Relaxed crystal structures

Ca2Nb2O7 (Cmcm), relaxed in r2SCAN:
{"group": "Cmcm", "cell": {"a": 3.89, "b": 26.988, "c": 5.592}, "sites": [["Ca", "4c", 0, 0.2815, 0.25], ["Ca", "4c", 0, 0.5544, 0.25], ["Nb", "4c", 0, 0.1608, 0.25], ["Nb", "4c", 0, 0.9451, 0.25], ["O", "4a", 0, 0, 0], ["O", "4c", 0, 0.4549, 0.25], ["O", "4c", 0, 0.6488, 0.25], ["O", "8f", 0, 0.0991, 0.0134], ["O", "8f", 0, 0.2083, 0.0049]]}

SrCaNb2O7 (Cmcm), relaxed in r2SCAN:
{"group": "Cmcm", "cell": {"a": 3.94, "b": 27.039, "c": 5.682}, "sites": [["Sr", "4c", 0, 0.2876, 0.25], ["Ca", "4c", 0, 0.5544, 0.25], ["Nb", "4c", 0, 0.1593, 0.25], ["Nb", "4c", 0, 0.9459, 0.25], ["O", "4a", 0, 0, 0], ["O", "4c", 0, 0.455, 0.25], ["O", "4c", 0, 0.6472, 0.25], ["O", "8f", 0, 0.0983, 0.0107], ["O", "8f", 0, 0.2064, 0.012]]}

Ca2Ta2O7 (Cmcm), relaxed in r2SCAN:
{"group": "Cmcm", "cell": {"a": 3.892, "b": 27.05, "c": 5.585}, "sites": [["Ca", "4c", 0, 0.2808, 0.25], ["Ca", "4c", 0, 0.5567, 0.25], ["Ta", "4c", 0, 0.1603, 0.25], ["Ta", "4c", 0, 0.9457, 0.25], ["O", "4a", 0, 0, 0], ["O", "4c", 0, 0.454, 0.25], ["O", "4c", 0, 0.6485, 0.25], ["O", "8f", 0, 0.099, 0.0142], ["O", "8f", 0, 0.2079, 0.0048]]}

Sr2Nb2O7 (Cmcm), relaxed in r2SCAN:
{"group": "Cmcm", "cell": {"a": 3.968, "b": 27.189, "c": 5.706}, "sites": [["Sr", "4c", 0, 0.2881, 0.25], ["Sr", "4c", 0, 0.5528, 0.25], ["Nb", "4c", 0, 0.1609, 0.25], ["Nb", "4c", 0, 0.9444, 0.25], ["O", "4a", 0, 0, 0], ["O", "4c", 0, 0.4528, 0.25], ["O", "4c", 0, 0.6504, 0.25], ["O", "8f", 0, 0.0998, 0.0071], ["O", "8f", 0, 0.2072, 0.0117]]}

Ba2Nb2O7 (Cmcm), relaxed in r2SCAN:
{"group": "Cmcm", "cell": {"a": 4.055, "b": 27.024, "c": 5.895}, "sites": [["Ba", "4c", 0, 0.3014, 0.25], ["Ba", "4c", 0, 0.553, 0.25], ["Nb", "4c", 0, 0.1645, 0.25], ["Nb", "4c", 0, 0.9426, 0.25], ["O", "4a", 0, 0, 0], ["O", "4c", 0, 0.4492, 0.25], ["O", "4c", 0, 0.654, 0.25], ["O", "8f", 0, 0.1028, 0.5047], ["O", "8f", 0, 0.2094, 0.0206]]}
